Relaxed structures: Mg2ZnBN3

The amount of As in Mg2ZnBN3 was varied, by putting it in place of one N atom (5-fold site) in cells of 56 and 14 atoms. In each cell the atoms and the lattice relaxed.

Mg2ZnBN3 (P63/mmc), relaxed in LAK (VASP):
{"group": "P6_3/mmc", "cell": {"a": 3.471, "c": 16.476}, "sites": [["B", "2a", 0, 0, 0], ["Mg", "4f", "1/3", "2/3", 0.1227], ["N", "2c", "1/3", "2/3", 0.25], ["N", "4e", 0, 0, 0.0813], ["Zn", "2b", 0, 0, 0.25]]}

As substituting for N (5-fold site) in Mg2ZnBN3 (P63/mmc), 4.17% As, relaxed in r2SCAN (our DFT code):
{"group": "P-6m2", "cell": {"a": 6.973, "c": 16.718}, "sites": [["As", "1a", 0, 0, 0], ["B", "2h", "1/3", "2/3", 0.2504], ["B", "6n", 0.342, 0.171, 0.2563], ["Mg", "2g", 0, 0, 0.1482], ["Mg", "2i", "2/3", "1/3", 0.3764], ["Mg", "6n", 0.0007, 0.5004, 0.1302], ["Mg", "6n", 0.1675, 0.335, 0.3747], ["N", "1f", "2/3", "1/3", 0.5], ["N", "2h", "1/3", "2/3", 0.17], ["N", "2h", "1/3", "2/3", 0.3305], ["N", "3j", 0.004, 0.502, 0], ["N", "3k", 0.1673, 0.3345, 0.5], ["N", "6n", 0.3342, 0.1671, 0.3363], ["N", "6n", 0.342, 0.171, 0.1764], ["Zn", "1c", "1/3", "2/3", 0], ["Zn", "1d", "1/3", "2/3", 0.5], ["Zn", "3j", 0.3735, 0.1867, 0], ["Zn", "3k", 0.333, 0.1665, 0.5]]}

As substituting for N (5-fold site) in Mg2ZnBN3 (P63/mmc), 4.17% As, relaxed in PBEsol (our DFT code):
{"group": "P-6m2", "cell": {"a": 6.956, "c": 16.76}, "sites": [["As", "1a", 0, 0, 0], ["B", "2h", "1/3", "2/3", 0.2503], ["B", "6n", 0.3425, 0.1712, 0.2562], ["Mg", "2g", 0, 0, 0.1482], ["Mg", "2i", "2/3", "1/3", 0.3764], ["Mg", "6n", 0.0007, 0.5004, 0.1299], ["Mg", "6n", 0.1676, 0.3351, 0.3748], ["N", "1f", "2/3", "1/3", 0.5], ["N", "2h", "1/3", "2/3", 0.1698], ["N", "2h", "1/3", "2/3", 0.3306], ["N", "3j", 0.0045, 0.5022, 0], ["N", "3k", 0.1672, 0.3345, 0.5], ["N", "6n", 0.3342, 0.1671, 0.3364], ["N", "6n", 0.3424, 0.1712, 0.1761], ["Zn", "1c", "1/3", "2/3", 0], ["Zn", "1d", "1/3", "2/3", 0.5], ["Zn", "3j", 0.3741, 0.187, 0], ["Zn", "3k", 0.333, 0.1665, 0.5]]}

As substituting for N (5-fold site) in Mg2ZnBN3 (P63/mmc), 4.17% As, relaxed in HSE06 (our DFT code):
{"group": "P-6m2", "cell": {"a": 6.99, "c": 16.695}, "sites": [["As", "1a", 0, 0, 0], ["B", "2h", "1/3", "2/3", 0.2506], ["B", "6n", 0.3421, 0.171, 0.2564], ["Mg", "2g", 0, 0, 0.1482], ["Mg", "2i", "2/3", "1/3", 0.3764], ["Mg", "6n", 0.001, 0.5005, 0.1302], ["Mg", "6n", 0.1675, 0.3349, 0.3748], ["N", "1f", "2/3", "1/3", 0.5], ["N", "2h", "1/3", "2/3", 0.1702], ["N", "2h", "1/3", "2/3", 0.3307], ["N", "3j", 0.0037, 0.5018, 0], ["N", "3k", 0.1673, 0.3345, 0.5], ["N", "6n", 0.3342, 0.1671, 0.3363], ["N", "6n", 0.3421, 0.171, 0.1764], ["Zn", "1c", "1/3", "2/3", 0], ["Zn", "1d", "1/3", "2/3", 0.5], ["Zn", "3j", 0.3734, 0.1867, 0], ["Zn", "3k", 0.333, 0.1665, 0.5]]}

As substituting for N (5-fold site) in Mg2ZnBN3 (P63/mmc), 16.7% As, relaxed in r2SCAN (our DFT code):
14
Lattice="3.6158 0 0 -1.8079 3.1314 0 0 0 17.2504" pbc="T T T"
N 3.602 0.008 1.151
Mg -0.014 2.095 1.661
Zn 3.602 0.008 3.578
As -0.014 2.095 4.411
Mg -0.014 2.095 7.037
N 3.602 0.008 7.639
B 3.602 0.008 8.983
N 3.602 0.008 10.325
Mg 1.794 1.051 10.944
Zn 3.602 0.008 12.988
N 1.794 1.051 13.008
Mg 1.794 1.051 15.062
N 3.602 0.008 15.715
B 3.602 0.008 17.048

As substituting for N (5-fold site) in Mg2ZnBN3 (P63/mmc), 16.7% As, relaxed in PBEsol (our DFT code):
14
Lattice="3.6025 0 0 -1.8013 3.1199 0 0 0 17.2669" pbc="T T T"
N 3.589 0.008 1.168
Mg -0.014 2.087 1.674
Zn 3.589 0.008 3.539
As -0.014 2.087 4.416
Mg -0.014 2.087 7.039
N 3.589 0.008 7.639
B 3.589 0.008 8.989
N 3.589 0.008 10.337
Mg 1.788 1.048 10.955
Zn 3.589 0.008 13.003
N 1.788 1.048 13.024
Mg 1.788 1.048 15.083
N 3.589 0.008 15.736
B 3.589 0.008 17.075

As substituting for N (5-fold site) in Mg2ZnBN3 (P63/mmc), 16.7% As, relaxed in LAK (VASP):
14
Lattice="3.644 0 0 -1.822 3.1558 0 0 0 17.3036" pbc="T T T"
N 3.63 0.008 1.144
Mg -0.014 2.112 1.667
Zn 3.63 0.008 3.603
As -0.014 2.112 4.432
Mg -0.014 2.112 7.068
N 3.63 0.008 7.667
B 3.63 0.008 9.014
N 3.63 0.008 10.359
Mg 1.808 1.06 10.978
Zn 3.63 0.008 13.024
N 1.808 1.06 13.044
Mg 1.808 1.06 15.102
N 3.63 0.008 15.756
B 3.63 0.008 17.092

As substituting for N (5-fold site) in Mg2ZnBN3 (P63/mmc), 16.7% As, relaxed in HSE06 (our DFT code):
14
Lattice="3.6197 0 0 -1.8099 3.1348 0 0 0 17.2571" pbc="T T T"
N 3.606 0.008 1.145
Mg -0.014 2.097 1.631
Zn 3.606 0.008 3.534
As -0.014 2.097 4.418
Mg -0.014 2.097 7.064
N 3.606 0.008 7.661
B 3.606 0.008 9.003
N 3.606 0.008 10.342
Mg 1.796 1.053 10.956
Zn 3.606 0.008 12.993
N 1.796 1.053 13.018
Mg 1.796 1.053 15.068
N 3.606 0.008 15.721
B 3.606 0.008 17.049
